Relaxed structures: Fm-3m Pb(111) on P63/mmc Mg(0001)

7 cells of Pb(111) on 9 of Mg(0001), with [12-3] along [11-20]; the film is strained by +1.5% and +1.5% in the plane and −1.7% along its normal. The learned potential PET-MAD placed the film on the substrate, for up to three pairs of terminations. DFT then relaxed up to 6 Å on each side of the interface, with the rest of the substrate held and the rest of the film rigid, and the same atoms of each slab alone.

The interface (Mg45Pb35), relaxed in r2SCAN+rVV10:
80
Lattice="9.4253 0 0 -4.7126 8.1625 0 0 0 38.4" pbc="T T F"
Mg 1.571 0.907 7.047
Mg 4.713 0.907 7.047
Mg 7.855 0.907 7.047
Mg 0 3.628 7.047
Mg 3.142 3.628 7.047
Mg 6.284 3.628 7.047
Mg -1.571 6.349 7.047
Mg 1.571 6.349 7.047
Mg 4.713 6.349 7.047
Mg 0.001 1.813 9.663
Mg 3.143 1.813 9.663
Mg 6.285 1.813 9.663
Mg -1.57 4.534 9.663
Mg 1.572 4.534 9.663
Mg 4.714 4.534 9.663
Mg -3.14 7.255 9.663
Mg 0.001 7.255 9.663
Mg 3.143 7.255 9.663
Mg 1.571 0.907 12.26
Mg 4.713 0.907 12.26
Mg 7.854 0.907 12.26
Mg 0 3.628 12.26
Mg 3.142 3.628 12.26
Mg 6.284 3.628 12.26
Mg -1.571 6.349 12.26
Mg 1.571 6.349 12.26
Mg 4.713 6.349 12.26
Mg -0.002 1.814 14.844
Mg 3.143 1.815 14.809
Mg 6.291 1.805 14.804
Mg -1.555 4.535 14.833
Mg 1.576 4.526 14.841
Mg 4.72 4.531 14.826
Mg 3.146 7.246 14.828
Mg -3.145 7.261 14.829
Mg 0.004 7.251 14.806
Mg 4.716 0.906 17.298
Mg 1.584 0.947 17.375
Mg 7.851 0.876 17.387
Mg 3.174 3.636 17.383
Mg 6.323 3.587 17.361
Mg 1.529 6.343 17.381
Mg -1.578 6.367 17.376
Mg 0.016 3.629 17.477
Mg 4.719 6.342 17.454
Pb 4.98 4.349 20.028
Pb 2.866 7.211 20.038
Pb 7.818 2.458 20.072
Pb 1.896 2.751 20.052
Pb -0.23 5.618 20.071
Pb -3.051 7.523 20.058
Pb 4.756 0.905 20.348
Pb -1.943 4.119 22.943
Pb 1.425 5.203 22.946
Pb 4.73 6.353 22.862
Pb 6.706 0.517 23.03
Pb 0.667 1.629 22.952
Pb 3.984 2.911 23.004
Pb -1.313 7.465 23.042
Pb 8.713 0.173 25.789
Pb 2.654 1.339 25.789
Pb 6.021 2.505 25.789
Pb -0.039 3.671 25.789
Pb 3.328 4.837 25.789
Pb -2.732 6.003 25.789
Pb 0.635 7.169 25.789
Pb 4.672 0.951 28.672
Pb 8.038 2.117 28.672
Pb 1.979 3.283 28.672
Pb 5.345 4.449 28.672
Pb -0.714 5.615 28.672
Pb 2.652 6.781 28.672
Pb -3.407 7.947 28.672
Pb 6.697 0.569 31.377
Pb 0.638 1.735 31.377
Pb 4.004 2.901 31.377
Pb -2.055 4.067 31.377
Pb 1.311 5.233 31.377
Pb 4.677 6.399 31.377
Pb -1.382 7.566 31.377

The strained slab of Fm-3m Pb(111) alone (Pb35), relaxed in r2SCAN+rVV10:
35
Lattice="9.4253 0 0 -4.7126 8.1625 0 0 0 25.6" pbc="T T F"
Pb 4.772 0.995 7.371
Pb 8.138 2.163 7.371
Pb 2.079 3.328 7.371
Pb 5.445 4.493 7.371
Pb -0.614 5.662 7.371
Pb 2.751 6.827 7.371
Pb -3.306 7.992 7.371
Pb 6.797 0.566 9.985
Pb 0.738 1.733 9.985
Pb 4.104 2.899 9.986
Pb -1.955 4.065 9.986
Pb 1.411 5.231 9.985
Pb 4.777 6.397 9.985
Pb -1.282 7.563 9.986
Pb 8.805 0.154 12.788
Pb 2.745 1.32 12.788
Pb 6.112 2.486 12.788
Pb 0.053 3.652 12.788
Pb 3.419 4.818 12.788
Pb -2.64 5.984 12.788
Pb 0.726 7.15 12.788
Pb 4.763 0.932 15.671
Pb 8.129 2.098 15.671
Pb 2.07 3.264 15.671
Pb 5.436 4.43 15.671
Pb -0.623 5.596 15.671
Pb 2.743 6.762 15.671
Pb -3.316 7.928 15.671
Pb 6.788 0.55 18.376
Pb 0.729 1.716 18.376
Pb 4.095 2.882 18.376
Pb -1.964 4.049 18.376
Pb 1.402 5.215 18.376
Pb 4.768 6.381 18.376
Pb -1.291 7.547 18.376
